Relaxed surfaces of Mg6Pt5H7 (C2/m)

Miller indices refer to the conventional cell with roughly a = 9.1 Å, b = 6.4 Å, c = 7.2 Å, beta = 106.8°. A slab's termination, or an adsorbate's site, needn't be the most stable one. Unless it was free, the lattice is the bulk crystal's, which may come from another functional.

A (11-1) slab (21 H, 18 Mg and 15 Pt atoms), relaxed in r2SCAN with the first 18 atoms held:
54
Lattice="5.6098 0 0 0.4557 8.0747 0 0 0 26.6992" pbc="T T F"
Pt 3.776 5.42 11.641
Mg 2.707 0.144 11.705
Pt 5.571 0.2 11.73
H 0.916 1.562 11.673
Mg 4.674 2.81 11.686
H 2.821 4.058 11.698
Mg 1.031 5.476 11.666
H 4.902 6.847 11.686
H 0.943 3.505 12.794
H 2.778 2.143 12.863
Pt 1.946 6.98 13.818
Mg 2.803 4.215 13.926
Pt 5.608 4.215 13.926
Mg 4.778 6.875 13.897
Pt 3.66 1.45 14.034
Mg 0.828 1.555 13.955
H 2.829 6.287 14.99
H 4.663 4.925 15.058
H 3.376 6.404 6.184
H 0.967 1.343 6.791
H 2.884 4.007 6.77
Pt 1.921 2.63 7.19
Mg 4.75 2.849 7.187
Mg 2.725 0.029 7.331
Mg 1.101 5.299 7.263
Pt 3.97 5.472 7.442
H 4.689 0.713 8.247
H 1.327 7.35 8.295
Mg 0.926 1.445 9.425
Pt 3.787 1.396 9.44
Mg 2.807 4.037 9.432
Pt 5.567 4.176 9.398
Mg 5.016 6.84 9.459
Pt 2.197 6.752 9.554
H 0.943 3.493 10.513
H 2.806 2.103 10.551
Pt 5.21 0.142 16.063
Mg 1.004 5.628 16.136
Mg 2.484 0.157 16.167
H 0.709 1.564 16.172
Mg 4.603 2.922 16.155
H 2.841 4.247 16.18
Pt 1.801 2.98 16.294
H 4.858 6.825 16.393
H 2.95 6.222 17.297
Pt 3.452 1.695 18.211
Pt 5.685 4.264 18.245
Pt 1.913 6.938 18.32
Mg 0.653 1.531 18.499
Mg 2.856 4.319 18.535
Mg 4.728 7.095 18.55
H 4.728 5.06 19.308
H 4.248 1.118 19.498
H 1.006 7.602 19.55

A (001) slab (14 H, 12 Mg and 10 Pt atoms), relaxed in r2SCAN with the first 13 atoms held:
36
Lattice="5.6098 0 0 1.8689 5.2893 0 0 0 26.9508" pbc="T T F"
Pt 0.378 0.267 11.601
Mg 3.156 0.257 11.732
Mg 1.294 2.89 11.732
Pt 4.158 2.941 11.766
H 6.974 4.933 12.81
H 5.113 3.616 12.95
H 3.271 0.309 14.001
Pt 2.326 1.645 14.001
Mg 5.131 1.645 14.001
H 1.381 2.981 14.001
Mg 3.261 4.29 14.001
H 7.018 4.963 15.052
H 5.157 3.647 15.192
H 4.77 1.373 6.949
H 2.884 4.04 6.949
Pt 3.826 2.706 7.214
Mg 2.935 0.053 7.255
Mg 1.028 2.75 7.255
H 1.061 0.75 8.174
H 6.681 4.725 8.38
Pt 1.926 1.362 9.434
Mg 4.819 1.454 9.418
Mg 2.977 4.06 9.418
Pt 5.767 4.079 9.569
H 3.039 2.149 10.605
Pt 0.483 0.342 16.227
Mg 3.331 0.395 16.274
Mg 1.482 3.01 16.274
Pt 4.273 3.022 16.431
H 1.478 1.045 17.389
Pt 6.416 4.538 18.352
Pt 2.733 1.933 18.465
Mg 5.467 1.903 18.693
Mg 3.616 4.521 18.693
H 1.764 1.248 19.685
H 5.642 3.991 19.681

A (11-2) slab (28 H, 24 Mg and 20 Pt atoms), relaxed in r2SCAN with the first 28 atoms held:
72
Lattice="5.6098 0 0 2.3246 11.771 0 0 0 26.2312" pbc="T T F"
H 6.553 5.369 10.994
Mg 2.707 1.847 11.267
Pt 5.571 1.908 11.269
H 2.778 4.135 11.576
H 4.446 0.571 11.771
Mg 2.803 6.457 11.771
Pt 5.608 6.457 11.771
H 2.829 8.778 11.965
Pt 5.645 11.005 12.273
Mg 2.9 11.066 12.275
H 4.663 7.544 12.547
Mg 0.828 4.008 12.811
H 4.69 9.768 12.844
Pt 3.66 3.941 12.923
Mg 6.543 8.609 13.308
Pt 1.491 1.506 13.693
Mg 4.323 1.438 13.805
H 2.785 7.45 13.772
H 2.812 9.674 14.068
Pt 1.831 6.212 14.343
Mg 4.576 6.151 14.341
H 4.647 8.44 14.65
H 6.315 4.875 14.845
Mg 4.672 10.761 14.845
Pt 7.477 10.761 14.845
H 2.373 1.311 15.039
Pt 5.189 3.539 15.347
Mg 2.444 3.6 15.349
H 5.421 9.85 6.823
H 6.573 5.546 7.224
Mg 2.998 0.015 7.474
H 4.662 1.423 7.498
Mg 2.729 4.543 7.712
Pt 5.532 4.458 7.85
H 4.639 7.786 8.169
Mg 2.958 9.224 8.299
Pt 5.887 9.418 8.38
H 3.193 11.514 8.382
Pt 3.792 2.242 8.634
Mg 0.925 2.156 8.692
Mg 6.495 6.791 9.034
Pt 3.703 6.71 9.111
H 2.787 3.178 9.529
H 2.723 5.548 9.712
Pt 4.055 11.461 9.791
Mg 6.907 11.471 9.796
Mg 4.637 4.335 10.31
H 0.921 3.132 10.717
Pt 1.811 8.922 10.683
Mg 4.668 8.887 10.751
H 4.209 0.082 15.632
Mg 2.865 8.306 15.793
Pt 5.694 8.292 15.883
H 4.308 2.373 16.047
Mg 0.493 1.1 16.317
Pt 3.53 5.845 16.799
H 2.307 2.158 17.033
H 4.624 11.574 17.053
Mg 6.458 5.8 17.173
Pt 3.612 10.361 17.49
Mg 6.468 10.616 17.577
Pt 1.302 3.167 17.83
Mg 4.126 3.504 18.031
Pt 1.803 8.289 18.15
H 4.277 5.785 18.253
Mg 4.602 7.961 18.316
Pt 5.084 1.123 18.751
H 6.139 4.221 18.834
Mg 2.254 0.97 18.923
H 2.993 9.361 18.919
H 6.485 7.265 19.073
H 4.032 0.062 19.43

A (111) slab (42 H, 36 Mg and 30 Pt atoms), relaxed in r2SCAN:
108
Lattice="9.8549 0 0 3.7367 10.5791 0 0 0 26.0018" pbc="T T F"
H 2.014 0.115 7.126
H 3.562 5.574 7.127
H 7.546 7.52 7.154
Mg 2.856 7.571 7.501
Mg 5.877 8.653 7.843
Pt 3.371 0.6 7.901
H 9.142 1.37 7.945
Mg 3.917 3.334 7.884
H 10.992 6.472 7.939
Pt 4.911 6 7.962
H 3.58 9.477 8.046
H 1.71 3.824 8.205
Mg 6.771 4.075 8.385
Mg 8.769 9.262 8.431
Pt 5.81 1.468 8.647
Pt 7.6 6.719 8.601
Mg 9.715 4.982 9.134
Mg 11.63 10.356 9.069
Mg 1.02 0.693 9.178
Pt 8.732 2.401 9.156
Pt 10.658 7.538 9.153
Pt 3.874 8.805 9.585
Pt 1.9 3.203 9.689
H 5.948 0.286 9.757
Mg 2.837 5.769 9.822
H 7.708 5.737 9.893
H 8.23 3.564 10.178
H 10.176 8.717 10.17
Mg 3.846 1.21 10.439
Pt 4.64 3.871 10.43
Pt 6.499 9.245 10.44
Mg 5.653 6.594 10.468
H 6.164 4.287 10.777
H 8.054 9.551 10.82
Mg 6.802 2.081 11.042
H 1.82 2.104 11.066
Mg 8.637 7.366 11.075
H 3.705 7.269 11.199
H 9.256 5.151 11.43
H 11.167 10.412 11.351
Mg 9.729 2.906 11.643
Pt 8.965 0.22 11.686
Mg 11.669 8.166 11.657
Pt 10.787 5.533 11.784
H 5.356 0.581 12.012
H 7.19 5.907 12.036
H 7.716 3.754 12.266
Pt 1.794 0.906 12.373
Mg 2.76 3.6 12.39
Mg 4.596 8.859 12.375
H 9.659 8.999 12.373
Pt 3.687 6.186 12.466
Pt 4.815 1.793 12.966
Mg 5.727 4.434 13.001
Pt 6.638 7.076 13.035
Mg 7.595 9.724 13.001
Pt 7.767 2.683 13.535
Mg 6.858 0.01 13.627
Mg 8.693 5.269 13.612
Pt 9.66 7.963 13.629
H 5.531 10.449 13.629
H 3.737 5.115 13.736
H 4.263 2.962 13.966
H 6.097 8.288 13.99
Pt 10.521 3.336 14.218
Mg 9.639 0.703 14.345
Pt 12.343 8.649 14.316
Mg 11.579 5.963 14.359
H 2.198 3.718 14.571
H 4.023 9.036 14.651
H 7.748 1.6 14.802
Mg 2.816 1.503 14.927
H 9.634 6.765 14.935
Mg 4.652 6.788 14.96
H 5.289 4.582 15.225
H 7.136 9.897 15.182
Mg 5.8 2.275 15.534
Pt 6.813 4.998 15.572
Mg 7.608 7.659 15.563
Pt 8.691 10.203 15.562
H 1.278 0.152 15.832
H 3.223 5.305 15.824
H 3.745 3.132 16.109
Mg 8.616 3.1 16.18
H 5.505 8.583 16.245
Pt 9.553 5.666 16.313
Pt 7.579 0.064 16.417
Pt 0.795 1.331 16.849
Pt 2.721 6.468 16.845
Mg 10.433 8.176 16.824
Mg 1.738 3.887 16.868
Mg 3.56 9.092 16.933
Pt 3.853 2.15 17.4
Pt 5.643 7.401 17.355
Mg 4.682 4.794 17.617
Mg 6.421 10.186 17.571
H 9.743 5.045 17.797
Pt 6.542 2.869 18.039
H 11.61 9.971 17.956
H 10.316 2.397 18.063
Mg 7.536 5.535 18.118
H 12.166 7.499 18.056
Pt 8.082 8.269 18.101
Mg 5.577 0.216 18.159
Mg 8.597 1.298 18.501
H 3.907 1.349 18.848
H 7.891 3.295 18.875
H 9.439 8.754 18.876

A (001) slab (42 H, 36 Mg and 30 Pt atoms), relaxed in r2SCAN with the first 42 atoms held:
108
Lattice="5.6098 0 0 0.003 15.868 0 0 0 28.0018" pbc="T T F"
H 5.36 4.144 11.631
H 3.491 9.433 11.631
H 1.623 14.723 11.631
Pt 4.575 0.732 12.652
Pt 2.706 6.021 12.652
Pt 0.837 11.311 12.652
Mg 1.743 0.743 12.783
Pt 0.876 3.348 12.817
Mg 3.621 3.399 12.783
Mg 5.484 6.032 12.783
Pt 4.617 8.637 12.817
Mg 1.752 8.688 12.783
Mg 3.615 11.321 12.783
Pt 2.748 13.927 12.817
Mg 5.493 13.977 12.783
H 3.692 1.356 13.861
H 1.823 6.646 13.861
H 5.564 11.935 13.861
H 1.831 2.673 14.001
H 5.572 7.962 14.001
H 3.703 13.251 14.001
H 1.858 0.69 15.052
Mg 5.588 1.999 15.052
H 3.709 3.308 15.052
Mg 1.849 4.644 15.052
Pt 4.654 4.644 15.052
H 5.599 5.98 15.052
Mg 3.719 7.288 15.052
H 1.84 8.597 15.052
Pt 2.785 9.933 15.052
Mg 5.59 9.933 15.052
H 3.73 11.269 15.052
Mg 1.85 12.578 15.052
H 5.581 13.886 15.052
Pt 0.916 15.222 15.052
Mg 3.721 15.222 15.052
H 3.736 1.325 16.103
H 1.867 6.615 16.103
H 5.608 11.904 16.103
H 1.875 2.642 16.243
H 0.006 7.931 16.243
H 3.746 13.22 16.243
H 4.665 12.528 7.065
H 5.166 2.281 7.952
H 1.48 4.916 8.024
H 3.33 7.528 7.983
H 3.187 15.639 7.955
H 5.323 10.111 8.126
Mg 3.546 11.561 8.221
H 1.535 12.827 8.238
Mg 5.174 13.963 8.18
Mg 1.446 0.998 8.302
Mg 3.325 3.549 8.306
Pt 0.51 3.597 8.265
Mg 5.255 6.226 8.302
Mg 1.503 8.814 8.331
Pt 4.3 8.827 8.292
Pt 2.335 14.268 8.285
H 5.342 0.044 8.986
H 3.354 5.548 9.235
H 1.575 10.864 9.18
H 3.366 1.568 9.423
H 1.523 6.85 9.436
H 5.275 12.163 9.477
Pt 2.414 10.239 10.444
Mg 3.369 15.424 10.45
Mg 5.27 2.237 10.466
Mg 1.527 4.831 10.472
Pt 4.246 4.934 10.478
Mg 3.434 7.515 10.484
Mg 5.301 10.133 10.475
Mg 1.585 12.817 10.461
Pt 0.404 15.523 10.458
Pt 2.456 2.205 10.616
Pt 0.621 7.492 10.634
Pt 4.364 12.808 10.656
Mg 1.862 0.622 17.313
Pt 4.641 0.654 17.314
Mg 0.048 5.916 17.315
Pt 2.806 5.959 17.28
Mg 1.943 8.58 17.32
Pt 0.952 11.259 17.287
Mg 0.003 13.865 17.259
Mg 3.808 3.279 17.368
Mg 3.817 11.184 17.357
Pt 2.82 13.821 17.407
Pt 0.994 3.297 17.472
Pt 4.728 8.571 17.474
H 1.951 10.549 18.44
H 3.781 5.266 18.46
H 5.594 15.863 18.587
Pt 3.004 1.679 19.44
Pt 1.275 7.07 19.402
Pt 5.079 12.447 19.43
Pt 1.253 14.814 19.406
Pt 5.066 4.437 19.517
Pt 3.199 9.671 19.523
Mg 0.223 1.881 19.688
Mg 2.186 4.395 19.74
Mg 4.074 7.088 19.743
Mg 0.308 9.695 19.722
Mg 3.916 14.989 19.704
Mg 2.269 12.309 19.777
H 0.515 7.626 20.734
H 2.216 2.115 20.792
H 4.12 5.084 20.761
H 2.256 10.351 20.761
H 4.372 13.058 20.761
